Relaxed structures from a DFT study of MeNH2 adsorbed on bare cubic TaN(100), distorted

They can include metastable forms and reference structures, such as a clean host or a free molecule. Learned potentials proposed many of the starting structures, and made any amorphous part.

A slab (CH5N49Ta48), relaxed in r2SCAN+rVV10 with the first 32 atoms held:
103
Lattice="12.4087 0 0 0 12.4087 0 0 0 22" pbc="T T F"
N 0 0 5
N 3.102 0 5
N 6.204 0 5
N 9.306 0 5
Ta 1.551 1.551 5
Ta 4.653 1.551 5
Ta 7.755 1.551 5
Ta 10.858 1.551 5
N 0 3.102 5
N 3.102 3.102 5
N 6.204 3.102 5
N 9.306 3.102 5
Ta 1.551 4.653 5
Ta 4.653 4.653 5
Ta 7.755 4.653 5
Ta 10.858 4.653 5
N 0 6.204 5
N 3.102 6.204 5
N 6.204 6.204 5
N 9.306 6.204 5
Ta 1.551 7.755 5
Ta 4.653 7.755 5
Ta 7.755 7.755 5
Ta 10.858 7.755 5
N 0 9.306 5
N 3.102 9.306 5
N 6.204 9.306 5
N 9.306 9.306 5
Ta 1.551 10.858 5
Ta 4.653 10.858 5
Ta 7.755 10.858 5
Ta 10.858 10.858 5
Ta 9.164 0.009 7.118
N 4.648 1.351 7.061
N 10.854 1.38 7.142
N 1.592 1.737 7.096
N 7.752 1.724 7.139
Ta 9.445 3.096 7.115
N 1.602 4.463 7.106
N 4.596 4.831 7.102
N 10.843 4.823 7.143
Ta 9.16 6.208 7.113
N 4.604 7.568 7.101
N 10.85 7.585 7.145
N 1.603 7.947 7.102
N 7.765 7.93 7.144
Ta 9.454 9.307 7.114
N 1.612 10.68 7.107
N 7.774 10.685 7.13
N 10.845 11.032 7.144
N 4.621 11.053 7.1
Ta 2.905 0.013 7.172
Ta 3.32 3.078 7.172
Ta 6.049 3.098 7.215
Ta 12.321 3.104 7.23
N 7.766 4.483 7.151
Ta 0.147 6.205 7.19
Ta 2.882 6.204 7.159
Ta 6.288 6.205 7.229
Ta 3.323 9.314 7.156
Ta 6.061 9.309 7.198
Ta 12.328 9.31 7.226
Ta 0.155 12.407 7.189
Ta 6.302 0.007 7.256
Ta 7.644 1.44 9.244
Ta 1.415 1.629 9.219
Ta 10.978 1.666 9.239
Ta 10.981 4.54 9.24
Ta 1.43 4.577 9.223
Ta 4.778 4.76 9.224
Ta 7.63 4.777 9.246
Ta 7.634 7.644 9.242
Ta 4.776 7.689 9.221
Ta 1.438 7.837 9.221
Ta 10.991 7.873 9.244
Ta 10.992 10.742 9.241
Ta 1.431 10.773 9.225
Ta 4.777 10.908 9.216
Ta 7.655 10.964 9.233
Ta 4.726 1.513 9.284
N 9.317 3.108 9.349
N 9.301 6.207 9.347
N 9.307 0.005 9.354
N 3.117 3.127 9.373
N 3.068 6.21 9.36
N 3.142 9.303 9.371
N 9.323 9.304 9.35
N 3.062 12.398 9.361
N 6.253 3.12 9.548
N 12.377 6.207 9.544
N 12.38 12.407 9.542
N 6.247 9.307 9.557
N 6.202 12.389 9.842
N 0.021 3.103 9.917
N 6.184 6.215 9.93
N 0.027 9.305 9.93
N 4.575 1.742 11.557
H 3.918 2.51 11.683
H 5.487 2.098 11.841
H 3.219 0.233 12.092
H 4.927 12.218 12.284
C 4.191 0.603 12.414
H 4.147 0.887 13.466

A slab (CH5N49Ta48), relaxed in r2SCAN+rVV10 with the first 32 atoms held:
103
Lattice="12.4087 0 0 0 12.4087 0 0 0 22" pbc="T T F"
N 0 0 5
N 3.102 0 5
N 6.204 0 5
N 9.306 0 5
Ta 1.551 1.551 5
Ta 4.653 1.551 5
Ta 7.755 1.551 5
Ta 10.858 1.551 5
N 0 3.102 5
N 3.102 3.102 5
N 6.204 3.102 5
N 9.306 3.102 5
Ta 1.551 4.653 5
Ta 4.653 4.653 5
Ta 7.755 4.653 5
Ta 10.858 4.653 5
N 0 6.204 5
N 3.102 6.204 5
N 6.204 6.204 5
N 9.306 6.204 5
Ta 1.551 7.755 5
Ta 4.653 7.755 5
Ta 7.755 7.755 5
Ta 10.858 7.755 5
N 0 9.306 5
N 3.102 9.306 5
N 6.204 9.306 5
N 9.306 9.306 5
Ta 1.551 10.858 5
Ta 4.653 10.858 5
Ta 7.755 10.858 5
Ta 10.858 10.858 5
Ta 9.167 0.006 7.12
N 4.661 1.351 7.062
N 10.855 1.379 7.142
N 1.587 1.736 7.095
N 7.754 1.726 7.134
Ta 9.449 3.098 7.113
N 1.599 4.461 7.107
N 7.768 4.486 7.15
N 4.59 4.829 7.103
N 10.842 4.826 7.141
Ta 9.156 6.21 7.112
N 4.597 7.571 7.103
N 10.849 7.587 7.144
N 1.606 7.948 7.103
N 7.766 7.932 7.145
Ta 9.457 9.31 7.115
N 1.613 10.685 7.111
N 7.773 10.684 7.132
N 10.849 11.033 7.144
N 4.632 11.06 7.104
Ta 2.911 0.017 7.171
Ta 3.315 3.071 7.172
Ta 6.05 3.103 7.219
Ta 12.319 3.104 7.231
Ta 0.145 6.207 7.19
Ta 2.879 6.202 7.158
Ta 6.284 6.206 7.224
Ta 3.321 9.322 7.152
Ta 6.063 9.31 7.203
Ta 12.331 9.311 7.225
Ta 0.156 12.406 7.19
Ta 6.312 0.004 7.266
Ta 7.655 1.444 9.229
Ta 1.417 1.624 9.217
Ta 10.977 1.663 9.239
Ta 10.979 4.542 9.238
Ta 1.432 4.578 9.223
Ta 4.777 4.758 9.224
Ta 7.626 4.776 9.246
Ta 7.631 7.644 9.243
Ta 4.777 7.688 9.223
Ta 1.438 7.841 9.222
Ta 10.991 7.874 9.244
Ta 10.993 10.742 9.243
Ta 1.431 10.774 9.228
Ta 4.761 10.868 9.217
Ta 7.663 10.954 9.231
Ta 4.725 1.545 9.276
N 9.299 6.206 9.345
N 9.312 0.003 9.358
N 3.115 3.133 9.381
N 9.316 3.105 9.35
N 3.069 6.212 9.356
N 3.141 9.295 9.38
N 9.322 9.303 9.353
N 3.062 12.396 9.363
N 6.255 3.123 9.549
N 12.377 6.207 9.543
N 12.381 12.407 9.544
N 6.25 9.304 9.572
N 6.173 12.385 9.761
N 0.02 3.103 9.907
N 6.184 6.212 9.94
N 0.024 9.304 9.938
N 4.441 1.62 11.543
H 3.782 2.384 11.687
H 3.928 0.764 11.75
H 6.114 2.681 12.23
H 6.263 0.919 12.303
C 5.587 1.757 12.464
H 5.266 1.771 13.508

A slab (CH5N49Ta48), relaxed in r2SCAN+rVV10 with the first 32 atoms held:
103
Lattice="12.4087 0 0 0 12.4087 0 0 0 22" pbc="T T F"
N 0 0 5
N 3.102 0 5
N 6.204 0 5
N 9.306 0 5
Ta 1.551 1.551 5
Ta 4.653 1.551 5
Ta 7.755 1.551 5
Ta 10.858 1.551 5
N 0 3.102 5
N 3.102 3.102 5
N 6.204 3.102 5
N 9.306 3.102 5
Ta 1.551 4.653 5
Ta 4.653 4.653 5
Ta 7.755 4.653 5
Ta 10.858 4.653 5
N 0 6.204 5
N 3.102 6.204 5
N 6.204 6.204 5
N 9.306 6.204 5
Ta 1.551 7.755 5
Ta 4.653 7.755 5
Ta 7.755 7.755 5
Ta 10.858 7.755 5
N 0 9.306 5
N 3.102 9.306 5
N 6.204 9.306 5
N 9.306 9.306 5
Ta 1.551 10.858 5
Ta 4.653 10.858 5
Ta 7.755 10.858 5
Ta 10.858 10.858 5
N 4.595 1.373 7.103
N 10.843 1.381 7.143
N 1.602 1.741 7.106
Ta 9.445 3.108 7.115
N 1.591 4.467 7.096
N 7.752 4.48 7.138
N 10.855 4.824 7.142
N 4.65 4.854 7.061
Ta 9.165 6.195 7.118
N 4.622 7.559 7.1
N 10.846 7.581 7.144
N 1.612 7.932 7.107
N 7.773 7.928 7.13
Ta 9.454 9.306 7.114
N 1.603 10.665 7.103
N 7.765 10.682 7.145
N 4.603 11.045 7.101
N 10.85 11.028 7.145
Ta 9.159 12.405 7.113
Ta 0.146 -0.001 7.189
Ta 2.882 0.001 7.159
N 7.766 1.721 7.151
Ta 3.32 3.127 7.172
Ta 6.049 3.105 7.215
Ta 12.322 3.1 7.23
Ta 0.155 6.205 7.189
Ta 2.906 6.191 7.172
Ta 3.323 9.298 7.155
Ta 6.061 9.303 7.198
Ta 12.329 9.303 7.226
Ta 6.287 12.407 7.228
Ta 6.303 6.197 7.258
Ta 4.779 1.444 9.224
Ta 7.629 1.427 9.246
Ta 1.43 1.627 9.223
Ta 10.981 1.664 9.24
Ta 10.978 4.538 9.239
Ta 1.415 4.574 9.219
Ta 7.645 4.764 9.244
Ta 7.656 7.65 9.233
Ta 4.776 7.709 9.216
Ta 1.431 7.84 9.225
Ta 10.992 7.871 9.241
Ta 10.991 10.74 9.244
Ta 1.438 10.775 9.221
Ta 4.776 10.924 9.221
Ta 7.634 10.969 9.242
N 9.317 3.096 9.349
Ta 4.723 4.688 9.283
N 9.301 12.406 9.346
N 3.117 3.076 9.374
N 3.062 6.215 9.36
N 9.308 6.199 9.355
N 3.143 9.31 9.372
N 9.323 9.309 9.35
N 3.068 12.402 9.359
N 6.253 3.083 9.548
N 12.38 6.206 9.542
N 12.377 12.406 9.544
N 6.248 9.306 9.559
N 6.199 6.223 9.832
N 0.02 3.101 9.917
N 0.027 9.308 9.931
N 6.184 12.398 9.931
N 4.573 4.461 11.555
H 3.911 3.697 11.682
H 5.482 4.101 11.84
H 3.225 5.98 12.086
H 4.936 6.392 12.281
C 4.195 5.604 12.41
H 4.146 5.322 13.463

A slab (CH5N49Ta48), relaxed in r2SCAN+rVV10 with the first 32 atoms held:
103
Lattice="12.4087 0 0 0 12.4087 0 0 0 22" pbc="T T F"
N 0 0 5
N 3.102 0 5
N 6.204 0 5
N 9.306 0 5
Ta 1.551 1.551 5
Ta 4.653 1.551 5
Ta 7.755 1.551 5
Ta 10.858 1.551 5
N 0 3.102 5
N 3.102 3.102 5
N 6.204 3.102 5
N 9.306 3.102 5
Ta 1.551 4.653 5
Ta 4.653 4.653 5
Ta 7.755 4.653 5
Ta 10.858 4.653 5
N 0 6.204 5
N 3.102 6.204 5
N 6.204 6.204 5
N 9.306 6.204 5
Ta 1.551 7.755 5
Ta 4.653 7.755 5
Ta 7.755 7.755 5
Ta 10.858 7.755 5
N 0 9.306 5
N 3.102 9.306 5
N 6.204 9.306 5
N 9.306 9.306 5
Ta 1.551 10.858 5
Ta 4.653 10.858 5
Ta 7.755 10.858 5
Ta 10.858 10.858 5
Ta 9.146 0.008 7.111
N 4.601 1.366 7.106
N 10.845 1.371 7.148
N 1.599 1.734 7.105
N 7.757 1.732 7.143
Ta 9.457 3.092 7.117
N 1.605 4.465 7.1
N 7.78 4.495 7.146
N 4.593 4.848 7.106
N 10.834 4.823 7.138
Ta 9.16 6.232 7.118
N 4.605 7.578 7.108
N 10.875 7.584 7.09
N 7.738 7.933 7.141
N 1.548 7.957 7.105
Ta 9.442 9.28 7.138
N 1.56 10.655 7.11
N 7.766 10.687 7.143
N 4.595 11.041 7.106
N 10.828 11.024 7.131
Ta 2.885 12.395 7.149
Ta 6.283 0.002 7.227
Ta 3.319 3.106 7.157
Ta 6.06 3.112 7.194
Ta 12.322 3.099 7.226
Ta 0.137 6.202 7.215
Ta 2.886 6.223 7.152
Ta 6.282 6.206 7.23
Ta 3.295 9.306 7.154
Ta 6.047 9.313 7.19
Ta 0.134 12.406 7.206
Ta 12.274 9.297 7.274
Ta 7.623 1.437 9.241
Ta 4.763 1.471 9.224
Ta 1.429 1.61 9.223
Ta 10.977 1.656 9.244
Ta 10.986 4.526 9.242
Ta 1.438 4.582 9.22
Ta 4.761 4.736 9.223
Ta 7.619 4.772 9.247
Ta 7.6 7.644 9.245
Ta 1.464 7.739 9.21
Ta 4.755 7.677 9.222
Ta 10.953 10.779 9.216
Ta 1.456 10.869 9.211
Ta 4.766 10.937 9.221
Ta 7.617 10.973 9.244
N 9.312 3.1 9.345
Ta 10.914 7.852 9.282
N 3.127 9.308 9.343
N 3.062 0.012 9.393
N 9.289 0.004 9.352
N 3.131 3.098 9.354
N 3.059 6.189 9.402
N 9.286 6.204 9.35
N 9.274 9.329 9.353
N 6.23 3.105 9.541
N 6.215 9.309 9.545
N 12.364 0.005 9.597
N 12.376 6.184 9.57
N 0.079 9.317 9.701
N 6.175 0.003 9.924
N 0.028 3.098 9.904
N 6.172 6.205 9.929
N 10.737 7.71 11.554
H 9.974 7.046 11.686
H 11.582 7.224 11.851
H 9.598 9.395 12.059
H 11.351 9.593 12.241
C 10.516 8.908 12.387
H 10.437 8.659 13.447

A slab (CH5N49Ta48), relaxed in rev-vdW-DF2 with the first 32 atoms held:
103
Lattice="12.4534 0 0 0 12.4534 0 0 0 22.0792" pbc="T T F"
N 0 0 5.018
N 3.113 0 5.018
N 6.226 0 5.018
N 9.339 0 5.018
Ta 1.557 1.557 5.018
Ta 4.67 1.557 5.018
Ta 7.783 1.557 5.018
Ta 10.897 1.557 5.018
N 0 3.113 5.018
N 3.113 3.113 5.018
N 6.226 3.113 5.018
N 9.339 3.113 5.018
Ta 1.557 4.67 5.018
Ta 4.67 4.67 5.018
Ta 7.783 4.67 5.018
Ta 10.897 4.67 5.018
N 0 6.226 5.018
N 3.113 6.226 5.018
N 6.226 6.226 5.018
N 9.339 6.226 5.018
Ta 1.557 7.783 5.018
Ta 4.67 7.783 5.018
Ta 7.783 7.783 5.018
Ta 10.897 7.783 5.018
N 0 9.339 5.018
N 3.113 9.339 5.018
N 6.226 9.339 5.018
N 9.339 9.339 5.018
Ta 1.557 10.897 5.018
Ta 4.67 10.897 5.018
Ta 7.783 10.897 5.018
Ta 10.897 10.897 5.018
N 4.675 1.375 7.095
N 1.574 1.737 7.146
N 4.638 4.843 7.15
N 1.579 7.967 7.149
N 4.653 11.08 7.145
Ta 0.13 0 7.24
Ta 2.948 0.016 7.187
Ta 9.192 0.005 7.166
N 10.889 1.386 7.162
N 7.781 1.729 7.157
Ta 3.296 3.098 7.191
Ta 9.482 3.11 7.163
N 1.58 4.488 7.154
N 7.793 4.501 7.169
N 10.881 4.839 7.162
Ta 0.125 6.226 7.241
Ta 2.931 6.226 7.178
Ta 9.189 6.229 7.16
N 4.642 7.603 7.15
N 10.887 7.618 7.163
N 7.792 7.955 7.166
Ta 3.296 9.342 7.172
Ta 6.099 9.341 7.241
Ta 9.485 9.343 7.165
N 1.591 10.726 7.156
N 7.794 10.727 7.157
N 10.883 11.07 7.16
Ta 6.335 0.008 7.279
Ta 6.085 3.109 7.254
Ta 12.347 3.113 7.259
Ta 6.324 6.226 7.258
Ta 12.352 9.347 7.258
Ta 7.709 1.477 9.274
Ta 1.449 1.555 9.265
Ta 4.716 1.556 9.321
Ta 10.979 1.624 9.269
Ta 10.987 4.603 9.27
Ta 1.473 4.671 9.268
Ta 4.76 4.725 9.266
Ta 7.688 4.758 9.277
Ta 7.693 7.712 9.276
Ta 1.478 7.783 9.263
Ta 4.757 7.774 9.267
Ta 10.991 7.853 9.272
Ta 10.986 10.827 9.269
Ta 1.468 10.899 9.271
Ta 4.758 10.877 9.259
Ta 7.708 10.965 9.273
N 9.347 -0.001 9.427
N 3.12 3.136 9.422
N 9.34 3.12 9.413
N 3.086 6.232 9.441
N 9.343 6.231 9.417
N 3.14 9.337 9.428
N 9.343 9.335 9.421
N 3.079 12.443 9.433
N 6.269 3.13 9.594
N 12.42 6.229 9.639
N 6.263 9.338 9.636
N 12.416 12.451 9.642
N 0.033 3.115 9.749
N 0.042 9.339 9.747
N 6.201 12.437 9.714
N 6.198 6.24 9.796
N 4.61 1.759 11.604
H 3.874 2.462 11.755
H 5.494 2.213 11.867
H 3.417 0.115 12.177
H 5.176 12.308 12.31
C 4.367 0.579 12.469
H 4.33 0.856 13.532

A slab (CH5N49Ta48), relaxed in vdW-DF2 with the first 32 atoms held:
103
Lattice="12.7711 0 0 0 12.7711 0 0 0 22.6424" pbc="T T F"
N 0 0 5.146
N 3.193 0 5.146
N 6.385 0 5.146
N 9.578 0 5.146
Ta 1.596 1.596 5.146
Ta 4.789 1.596 5.146
Ta 7.981 1.596 5.146
Ta 11.175 1.596 5.146
N 0 3.193 5.146
N 3.193 3.193 5.146
N 6.385 3.193 5.146
N 9.578 3.193 5.146
Ta 1.596 4.789 5.146
Ta 4.789 4.789 5.146
Ta 7.981 4.789 5.146
Ta 11.175 4.789 5.146
N 0 6.385 5.146
N 3.193 6.385 5.146
N 6.385 6.385 5.146
N 9.578 6.385 5.146
Ta 1.596 7.981 5.146
Ta 4.789 7.981 5.146
Ta 7.981 7.981 5.146
Ta 11.175 7.981 5.146
N 0 9.578 5.146
N 3.193 9.578 5.146
N 6.385 9.578 5.146
N 9.578 9.578 5.146
Ta 1.596 11.175 5.146
Ta 4.789 11.175 5.146
Ta 7.981 11.175 5.146
Ta 11.175 11.175 5.146
Ta 9.504 0.137 7.334
N 4.761 1.406 7.282
N 1.645 1.761 7.32
Ta 9.643 3.06 7.334
N 1.663 4.581 7.328
N 4.729 4.983 7.324
Ta 9.504 6.508 7.331
N 4.74 7.81 7.326
N 1.651 8.147 7.33
Ta 9.661 9.451 7.328
N 1.664 10.969 7.326
N 8.05 11.069 7.341
N 4.726 11.375 7.325
N 11.269 1.439 7.373
N 7.882 1.754 7.379
Ta 3.436 3.187 7.392
Ta 6.196 3.212 7.431
N 8.03 4.689 7.361
N 11.123 4.884 7.355
Ta 0.185 6.353 7.404
Ta 2.954 6.367 7.376
N 11.267 7.813 7.39
N 7.899 8.148 7.381
Ta 3.436 9.588 7.376
Ta 6.206 9.611 7.405
N 11.12 11.278 7.353
Ta 0.186 12.738 7.403
Ta 2.961 12.761 7.388
Ta 6.432 0.021 7.512
Ta 12.724 3.18 7.511
Ta 6.439 6.405 7.511
Ta 12.725 9.56 7.507
Ta 1.42 1.686 9.549
Ta 11.315 4.632 9.542
Ta 7.847 4.954 9.546
Ta 4.937 7.907 9.546
Ta 1.457 8.078 9.549
Ta 1.45 11.041 9.547
Ta 11.325 11.009 9.54
Ta 4.959 11.323 9.548
Ta 7.851 11.335 9.533
N 9.544 0.015 9.603
Ta 4.878 1.545 9.605
Ta 7.825 1.462 9.581
Ta 11.295 1.73 9.564
N 3.186 3.188 9.602
N 9.602 3.204 9.6
Ta 1.444 4.652 9.552
Ta 4.949 4.958 9.55
N 3.186 6.392 9.588
N 9.558 6.394 9.604
Ta 7.85 7.856 9.569
Ta 11.324 8.109 9.574
N 3.204 9.568 9.588
N 9.618 9.569 9.6
N 3.174 12.762 9.599
N 6.439 3.237 9.802
N 12.74 6.361 9.793
N 6.429 9.606 9.787
N 12.728 12.747 9.788
N 0.006 3.175 10.292
N 6.377 6.415 10.294
N 0.022 9.564 10.296
N 6.411 12.755 10.305
N 4.693 1.848 11.937
H 4.103 2.676 12.043
H 5.627 2.125 12.248
H 3.183 0.469 12.499
H 4.845 12.667 12.74
C 4.18 0.753 12.831
H 4.142 1.079 13.872

A slab (CH5N49Ta48), relaxed in RPBE with the first 32 atoms held:
103
Lattice="12.5552 0 0 0 12.5552 0 0 0 22.2596" pbc="T T F"
N 0 0 5.059
N 3.139 0 5.059
N 6.277 0 5.059
N 9.416 0 5.059
Ta 1.569 1.569 5.059
Ta 4.708 1.569 5.059
Ta 7.846 1.569 5.059
Ta 10.986 1.569 5.059
N 0 3.139 5.059
N 3.139 3.139 5.059
N 6.277 3.139 5.059
N 9.416 3.139 5.059
Ta 1.569 4.708 5.059
Ta 4.708 4.708 5.059
Ta 7.846 4.708 5.059
Ta 10.986 4.708 5.059
N 0 6.277 5.059
N 3.139 6.277 5.059
N 6.277 6.277 5.059
N 9.416 6.277 5.059
Ta 1.569 7.846 5.059
Ta 4.708 7.846 5.059
Ta 7.846 7.846 5.059
Ta 10.986 7.846 5.059
N 0 9.416 5.059
N 3.139 9.416 5.059
N 6.277 9.416 5.059
N 9.416 9.416 5.059
Ta 1.569 10.986 5.059
Ta 4.708 10.986 5.059
Ta 7.846 10.986 5.059
Ta 10.986 10.986 5.059
Ta 9.274 0.007 7.212
N 4.701 1.377 7.16
N 10.975 1.398 7.224
N 1.605 1.749 7.186
N 7.847 1.743 7.221
Ta 9.551 3.135 7.209
N 1.615 4.524 7.194
N 7.86 4.54 7.231
N 4.656 4.881 7.19
N 10.968 4.879 7.226
Ta 2.932 6.277 7.249
Ta 9.274 6.282 7.207
N 4.662 7.666 7.19
N 10.977 7.677 7.226
N 1.615 8.033 7.191
N 7.858 8.021 7.227
Ta 3.344 9.423 7.246
Ta 9.559 9.415 7.21
N 1.623 10.814 7.197
N 7.868 10.811 7.212
N 4.677 11.175 7.19
N 10.967 11.16 7.226
Ta 2.953 0.014 7.262
Ta 6.368 0.008 7.313
Ta 3.345 3.116 7.264
Ta 6.131 3.133 7.3
Ta 12.47 3.14 7.292
Ta 0.134 6.278 7.275
Ta 6.358 6.281 7.291
Ta 6.146 9.419 7.281
Ta 12.477 9.421 7.29
Ta 0.139 12.554 7.273
Ta 7.737 1.458 9.343
Ta 1.437 1.642 9.325
Ta 11.106 1.681 9.34
Ta 1.454 4.635 9.33
Ta 11.111 4.598 9.342
Ta 4.826 4.816 9.329
Ta 7.72 4.832 9.345
Ta 7.723 7.742 9.344
Ta 4.822 7.786 9.329
Ta 1.464 7.923 9.329
Ta 11.118 7.961 9.345
Ta 1.457 10.906 9.333
Ta 11.119 10.873 9.342
Ta 4.825 11.028 9.324
Ta 7.747 11.085 9.334
Ta 4.78 1.529 9.412
N 9.407 0.004 9.484
N 9.435 3.143 9.477
N 3.154 3.161 9.504
N 3.101 6.283 9.497
N 9.401 6.282 9.476
N 3.181 9.413 9.508
N 9.438 9.414 9.482
N 3.093 12.543 9.494
N 6.323 3.161 9.663
N 12.53 6.28 9.668
N 6.312 9.417 9.686
N 12.531 12.552 9.668
N 6.276 12.529 9.936
N 0.021 3.139 10.014
N 6.256 6.29 10.027
N 0.029 9.414 10.02
N 4.639 1.801 11.759
H 3.908 2.51 11.867
H 5.517 2.269 12.001
H 3.445 0.197 12.464
H 5.202 12.505 12.619
C 4.394 0.684 12.716
H 4.352 1.042 13.756
